Relaxed structures from a DFT study of MgCp2 adsorbed on bare anatase TiO2(101)

They can include metastable forms and reference structures, such as a clean host or a free molecule. Learned potentials proposed many of the starting structures, and made any amorphous part.

A slab (C10H10MgO96Ti48), relaxed in r2SCAN+rVV10 with the first 36 atoms held:
165
Lattice="11.3252 0 0 0 10.2475 0 0 0 34" pbc="T T F"
O 3.773 1.525 5
O 7.548 1.525 5
O 11.323 1.525 5
O 1.885 6.649 5
O 5.661 6.649 5
O 9.436 6.649 5
O 1.886 3.627 5.66
O 5.661 3.627 5.66
O 9.436 3.627 5.66
O 3.773 8.751 5.66
O 7.548 8.751 5.66
O 11.323 8.751 5.66
Ti 3.774 3.12 5.878
Ti 7.549 3.12 5.878
Ti 11.324 3.12 5.878
Ti 1.886 8.243 5.878
Ti 5.661 8.243 5.878
Ti 9.436 8.243 5.878
Ti 3.773 0.345 6.408
Ti 7.548 0.345 6.408
Ti 11.323 0.345 6.408
O 3.773 5.083 6.402
O 7.548 5.083 6.402
O 11.323 5.083 6.402
Ti 1.885 5.469 6.408
Ti 5.66 5.469 6.408
Ti 9.435 5.469 6.408
O 1.886 10.207 6.402
O 5.661 10.207 6.402
O 9.436 10.207 6.402
O 3.773 2.171 7.378
O 7.549 2.171 7.378
O 11.324 2.171 7.378
O 1.886 7.295 7.378
O 5.661 7.295 7.378
O 9.436 7.295 7.378
O 1.885 5.043 8.447
O 5.66 5.045 8.449
O 9.436 5.044 8.45
O 3.774 10.162 8.452
O 7.547 10.157 8.464
O 11.32 10.162 8.452
Ti 3.773 1.669 9.322
Ti 7.548 1.652 9.318
Ti 11.322 1.669 9.321
Ti 1.884 6.798 9.319
Ti 5.66 6.799 9.319
Ti 9.433 6.796 9.319
O 1.885 2.068 9.369
O 5.662 2.065 9.373
O 9.434 2.065 9.374
O 3.772 7.198 9.369
O 7.547 7.197 9.372
O 11.321 7.197 9.369
O 3.773 3.566 9.934
O 7.548 3.565 9.93
O 11.321 3.566 9.934
Ti 5.665 3.948 9.982
Ti 9.43 3.948 9.987
Ti 1.885 3.95 9.983
O 1.884 8.689 9.953
O 5.66 8.688 9.958
O 9.433 8.688 9.956
Ti 3.772 9.077 9.994
Ti 7.547 9.067 10.027
Ti 11.321 9.076 9.994
O 0 0.609 10.844
O 3.77 0.609 10.844
O 1.884 5.735 10.838
O 5.666 5.739 10.843
O 9.425 5.739 10.845
O 7.549 0.602 10.854
O 1.883 3.536 11.948
O 5.665 3.538 11.942
O 9.43 3.536 11.947
O 7.547 8.637 12.009
O 3.777 8.655 11.968
O 11.308 8.652 11.966
Ti 3.772 0.189 12.817
Ti 7.549 0.161 12.814
Ti 11.323 0.19 12.815
Ti 1.881 5.322 12.802
Ti 5.659 5.329 12.797
Ti 9.428 5.326 12.802
O 1.885 0.569 12.864
O 5.663 0.569 12.856
O 9.433 0.568 12.861
O 3.772 5.71 12.855
O 7.545 5.712 12.887
O 11.317 5.713 12.852
O 3.77 2.075 13.404
O 7.547 2.071 13.422
O 11.323 2.072 13.413
O 1.883 7.201 13.424
Ti 1.885 2.475 13.468
Ti 5.667 2.463 13.451
Ti 9.429 2.463 13.463
O 5.657 7.189 13.478
O 9.429 7.186 13.498
Ti 3.768 7.599 13.493
Ti 11.32 7.597 13.492
Ti 7.542 7.577 13.602
O 1.88 4.229 14.336
O 5.655 4.223 14.327
O 9.436 4.223 14.329
O 3.783 9.359 14.363
O 7.548 9.368 14.387
O 11.323 9.356 14.358
O 1.889 1.98 15.417
O 5.631 1.984 15.391
O 9.451 1.985 15.406
O 0.047 7.115 15.437
O 3.728 7.115 15.436
O 7.511 7.147 15.561
Ti 5.642 3.837 16.327
Ti 9.438 3.832 16.336
Ti 1.875 3.802 16.381
O 0 4.202 16.361
O 3.76 4.197 16.357
O 7.543 4.265 16.354
Ti 3.776 8.932 16.409
Ti 7.556 8.923 16.385
Ti 11.319 8.944 16.397
O 1.886 9.32 16.413
O 5.664 9.309 16.442
O 9.441 9.338 16.393
Ti 1.888 1.033 16.917
Ti 5.66 1.051 16.895
Ti 9.426 1.054 16.921
Ti 0.01 6.162 16.93
Ti 3.752 6.154 16.925
O 0.003 0.545 17.135
O 3.775 0.537 17.145
O 7.543 0.567 17.069
O 5.623 5.663 17.1
O 9.459 5.666 17.099
O 1.879 5.635 17.183
Ti 7.55 6.086 17.153
O 1.88 2.634 17.794
O 5.686 2.658 17.757
O 9.405 2.675 17.765
O 3.774 7.747 17.816
O 11.286 7.761 17.814
O 7.659 7.856 17.943
H 7.201 4.227 18.805
H 10.008 0.567 19.235
C 7.409 5.151 19.336
H 7.365 1.175 19.529
H 9.592 4.925 19.738
H 5.357 5.917 19.804
Mg 8.109 8.362 19.808
C 9.305 0.153 19.948
C 8.657 5.408 19.98
C 6.414 5.909 20.025
C 7.942 0.498 20.14
C 8.446 6.326 20.999
C 7.035 6.642 21.028
C 9.713 9.587 21.039
H 10.705 9.188 21.189
C 7.51 10.133 21.339
H 9.187 6.664 21.708
H 6.539 7.267 21.758
H 6.52 10.212 21.764
C 8.605 9.436 21.899
H 8.588 8.863 22.814

A slab (C10H10MgO96Ti48), relaxed in r2SCAN+rVV10 with the first 36 atoms held:
165
Lattice="11.3252 0 0 0 10.2475 0 0 0 34" pbc="T T F"
O 3.773 1.525 5
O 7.548 1.525 5
O 11.323 1.525 5
O 1.885 6.649 5
O 5.661 6.649 5
O 9.436 6.649 5
O 1.886 3.627 5.66
O 5.661 3.627 5.66
O 9.436 3.627 5.66
O 3.773 8.751 5.66
O 7.548 8.751 5.66
O 11.323 8.751 5.66
Ti 3.774 3.12 5.878
Ti 7.549 3.12 5.878
Ti 11.324 3.12 5.878
Ti 1.886 8.243 5.878
Ti 5.661 8.243 5.878
Ti 9.436 8.243 5.878
Ti 3.773 0.345 6.408
Ti 7.548 0.345 6.408
Ti 11.323 0.345 6.408
O 3.773 5.083 6.402
O 7.548 5.083 6.402
O 11.323 5.083 6.402
Ti 1.885 5.469 6.408
Ti 5.66 5.469 6.408
Ti 9.435 5.469 6.408
O 1.886 10.207 6.402
O 5.661 10.207 6.402
O 9.436 10.207 6.402
O 3.773 2.171 7.378
O 7.549 2.171 7.378
O 11.324 2.171 7.378
O 1.886 7.295 7.378
O 5.661 7.295 7.378
O 9.436 7.295 7.378
O 1.885 5.045 8.449
O 9.435 5.043 8.447
O 5.661 5.044 8.45
O -0.001 10.162 8.452
O 3.772 10.157 8.464
O 7.545 10.162 8.452
Ti 3.773 1.652 9.319
Ti 7.547 1.669 9.321
Ti 11.323 1.669 9.322
Ti 1.885 6.798 9.319
Ti 5.658 6.796 9.319
Ti 9.434 6.798 9.319
O 1.887 2.065 9.373
O 5.659 2.065 9.373
O 9.435 2.068 9.369
O 3.772 7.197 9.372
O 7.546 7.197 9.369
O 11.322 7.197 9.369
O 3.773 3.565 9.93
O 7.546 3.565 9.934
O 11.324 3.565 9.934
Ti 1.89 3.948 9.982
Ti 5.655 3.947 9.987
Ti 9.435 3.95 9.983
O 1.885 8.688 9.958
O 5.658 8.688 9.956
O 9.434 8.689 9.953
Ti 3.772 9.066 10.027
Ti 7.546 9.076 9.994
Ti 11.322 9.077 9.994
O 7.551 0.608 10.844
O 11.32 0.609 10.844
O 1.891 5.739 10.843
O 5.65 5.739 10.845
O 9.434 5.735 10.838
O 3.774 0.602 10.854
O 1.89 3.538 11.942
O 5.655 3.535 11.947
O 9.433 3.536 11.947
O 3.772 8.636 12.009
O 0.003 8.654 11.968
O 7.533 8.651 11.966
Ti 3.774 0.16 12.814
Ti 7.548 0.189 12.815
Ti 11.322 0.189 12.817
Ti 1.884 5.328 12.797
Ti 5.653 5.325 12.802
Ti 9.432 5.321 12.802
O 1.888 0.569 12.856
O 5.658 0.568 12.861
O 9.435 0.568 12.864
O 3.77 5.711 12.886
O 7.542 5.712 12.852
O 11.322 5.71 12.855
O 3.772 2.071 13.422
O 7.548 2.072 13.412
O 11.321 2.075 13.403
O 9.433 7.2 13.424
Ti 1.892 2.463 13.451
Ti 5.654 2.463 13.463
Ti 9.435 2.475 13.468
O 1.882 7.188 13.478
O 5.654 7.185 13.498
Ti 7.545 7.597 13.492
Ti 11.319 7.599 13.493
Ti 3.768 7.577 13.602
O 1.88 4.223 14.327
O 5.661 4.223 14.329
O 9.43 4.229 14.335
O 0.008 9.358 14.363
O 3.773 9.368 14.387
O 7.548 9.356 14.357
O 1.855 1.983 15.391
O 5.676 1.985 15.407
O 9.441 1.98 15.416
O 7.597 7.115 15.437
O 11.278 7.115 15.436
O 3.736 7.146 15.561
Ti 1.868 3.836 16.327
Ti 5.663 3.831 16.336
Ti 9.426 3.801 16.381
O 7.551 4.201 16.361
O 11.31 4.196 16.357
O 3.769 4.264 16.354
Ti 0.002 8.93 16.409
Ti 3.781 8.923 16.384
Ti 7.544 8.943 16.396
O 1.889 9.308 16.443
O 5.666 9.337 16.393
O 9.437 9.319 16.413
Ti 9.439 1.032 16.916
Ti 1.885 1.05 16.895
Ti 5.652 1.053 16.921
Ti 7.56 6.161 16.929
Ti 11.302 6.153 16.925
O 0 0.536 17.145
O 7.554 0.545 17.133
O 3.768 0.566 17.067
O 1.848 5.662 17.1
O 5.684 5.665 17.099
O 9.43 5.634 17.183
Ti 3.776 6.086 17.154
O 9.43 2.633 17.794
O 1.912 2.657 17.757
O 5.63 2.674 17.766
O -0.001 7.746 17.816
O 7.511 7.76 17.814
O 3.885 7.855 17.943
H 3.422 4.226 18.805
H 6.262 0.548 19.236
C 3.634 5.149 19.336
H 3.623 1.18 19.515
H 5.817 4.916 19.735
H 1.585 5.922 19.807
Mg 4.341 8.359 19.806
C 5.553 0.143 19.947
C 4.883 5.402 19.978
C 2.642 5.911 20.026
C 4.191 0.499 20.131
C 4.677 6.321 20.997
C 3.267 6.642 21.028
C 5.947 9.576 21.042
H 6.935 9.169 21.2
C 3.746 10.139 21.327
H 5.42 6.658 21.705
H 2.754 10.227 21.746
H 2.775 7.269 21.759
C 4.833 9.435 21.895
H 4.805 8.863 22.812

A slab (C10H10MgO96Ti48), relaxed in r2SCAN+rVV10 with the first 36 atoms held:
165
Lattice="11.3252 0 0 0 10.2475 0 0 0 34" pbc="T T F"
O 3.773 1.525 5
O 7.548 1.525 5
O 11.323 1.525 5
O 1.885 6.649 5
O 5.661 6.649 5
O 9.436 6.649 5
O 1.886 3.627 5.66
O 5.661 3.627 5.66
O 9.436 3.627 5.66
O 3.773 8.751 5.66
O 7.548 8.751 5.66
O 11.323 8.751 5.66
Ti 3.774 3.12 5.878
Ti 7.549 3.12 5.878
Ti 11.324 3.12 5.878
Ti 1.886 8.243 5.878
Ti 5.661 8.243 5.878
Ti 9.436 8.243 5.878
Ti 3.773 0.345 6.408
Ti 7.548 0.345 6.408
Ti 11.323 0.345 6.408
O 3.773 5.083 6.402
O 7.548 5.083 6.402
O 11.323 5.083 6.402
Ti 1.885 5.469 6.408
Ti 5.66 5.469 6.408
Ti 9.435 5.469 6.408
O 1.886 10.207 6.402
O 5.661 10.207 6.402
O 9.436 10.207 6.402
O 3.773 2.171 7.378
O 7.549 2.171 7.378
O 11.324 2.171 7.378
O 1.886 7.295 7.378
O 5.661 7.295 7.378
O 9.436 7.295 7.378
O 1.886 5.042 8.45
O 5.661 5.041 8.452
O 9.435 5.041 8.451
O 3.773 10.162 8.454
O 7.548 10.164 8.452
O 11.323 10.163 8.452
Ti 3.774 1.664 9.319
Ti 7.548 1.67 9.322
Ti 11.323 1.669 9.322
Ti 1.884 6.794 9.321
Ti 5.66 6.793 9.322
Ti 9.435 6.794 9.322
O 1.887 2.068 9.372
O 5.66 2.069 9.372
O 9.436 2.069 9.371
O 3.773 7.193 9.369
O 7.548 7.194 9.369
O 11.322 7.195 9.369
O 3.774 3.565 9.94
O 7.548 3.565 9.941
O 11.323 3.565 9.94
O 1.885 8.688 9.946
O 5.66 8.688 9.945
O 9.435 8.688 9.947
Ti 1.887 3.951 9.988
Ti 5.659 3.951 9.991
Ti 9.436 3.951 9.99
Ti 3.773 9.069 10
Ti 7.547 9.075 9.991
Ti 11.322 9.075 9.992
O 3.777 0.604 10.846
O 7.548 0.608 10.845
O 11.322 0.608 10.844
O 1.884 5.736 10.843
O 5.659 5.734 10.845
O 9.435 5.733 10.844
O 1.886 3.533 11.952
O 5.663 3.531 11.96
O 9.434 3.53 11.959
O -0.001 8.649 11.964
O 3.771 8.641 11.97
O 7.542 8.65 11.962
Ti 3.777 0.176 12.805
Ti 7.549 0.187 12.815
Ti 11.322 0.185 12.813
Ti 1.883 5.316 12.811
Ti 5.658 5.314 12.816
Ti 9.433 5.313 12.813
O 1.887 0.57 12.855
O 5.661 0.57 12.866
O 9.436 0.573 12.861
O 3.771 5.701 12.861
O 7.546 5.7 12.861
O 11.321 5.701 12.86
O 3.776 2.067 13.423
O 7.548 2.068 13.433
O 11.323 2.068 13.427
O 9.433 7.193 13.436
Ti 1.889 2.463 13.466
Ti 5.659 2.469 13.481
Ti 9.436 2.47 13.482
O 1.882 7.188 13.456
O 5.659 7.189 13.455
Ti 3.771 7.582 13.519
Ti 7.547 7.594 13.486
Ti 11.32 7.593 13.492
O 1.885 4.222 14.343
O 5.654 4.226 14.352
O 9.435 4.224 14.351
O 3.774 9.347 14.351
O 7.557 9.348 14.352
O 11.322 9.349 14.354
O 1.891 1.976 15.4
O 5.664 1.985 15.43
O 9.433 1.976 15.43
O 7.555 7.1 15.436
O 11.297 7.099 15.441
O 3.768 7.088 15.471
Ti 1.885 3.814 16.366
Ti 5.648 3.82 16.394
Ti 9.433 3.806 16.397
O 3.77 4.209 16.403
O 7.546 4.199 16.385
O 11.318 4.197 16.387
Ti 3.785 8.935 16.373
Ti 7.549 8.93 16.397
Ti 11.323 8.925 16.397
O 1.885 9.309 16.387
O 5.673 9.339 16.368
O 9.434 9.319 16.396
Ti 1.887 1.02 16.892
Ti 5.664 1.036 16.924
Ti 9.437 1.027 16.927
Ti 7.549 6.15 16.934
Ti 11.321 6.152 16.946
Ti 3.761 6.166 17.029
O 3.776 0.536 17.138
O 11.323 0.521 17.148
O 1.874 5.665 17.104
O 7.551 0.526 17.166
O 5.667 5.648 17.177
O 9.431 5.639 17.182
O 1.868 2.61 17.765
O 5.652 2.637 17.808
O 9.439 2.628 17.808
O 3.83 7.825 17.807
O 7.538 7.755 17.811
O 11.323 7.759 17.816
H 3.746 3.483 19.569
H 4.639 6.028 19.64
C 3.152 4.358 19.789
C 3.611 5.708 19.754
H 1.128 3.516 20.145
C 1.777 4.377 20.105
C 2.506 6.554 20.066
H 2.524 7.632 20.084
C 1.379 5.735 20.274
H 0.38 6.081 20.501
Mg 2.924 5.22 21.94
H 4.77 3.328 23.416
H 5.496 5.916 23.374
C 4.125 4.171 23.616
C 4.508 5.537 23.591
C 3.371 6.317 23.925
C 2.752 4.107 23.963
H 3.341 7.393 24.006
H 2.167 3.206 24.077
C 2.286 5.433 24.154
H 1.284 5.718 24.442

The free adsorbate (C10H10Mg), relaxed in r2SCAN+rVV10:
21
C10H10Mg
Mg -0.001 0.001 -0.006
C -0.276 2.176 -0.776
C 1.098 1.847 -0.891
C 1.606 1.624 0.414
C 0.546 1.816 1.335
C -0.618 2.157 0.6
H -0.943 2.415 -1.592
H 1.662 1.79 -1.81
H 2.625 1.368 0.663
H 0.615 1.73 2.41
H -1.589 2.378 1.017
C -0.518 -1.833 -1.338
C 0.628 -2.164 -0.571
C 0.255 -2.163 0.796
C -1.121 -1.833 0.876
C -1.599 -1.628 -0.443
H -0.564 -1.764 -2.415
H 1.609 -2.39 -0.962
H 0.903 -2.39 1.631
H -1.706 -1.763 1.781
H -2.612 -1.375 -0.719
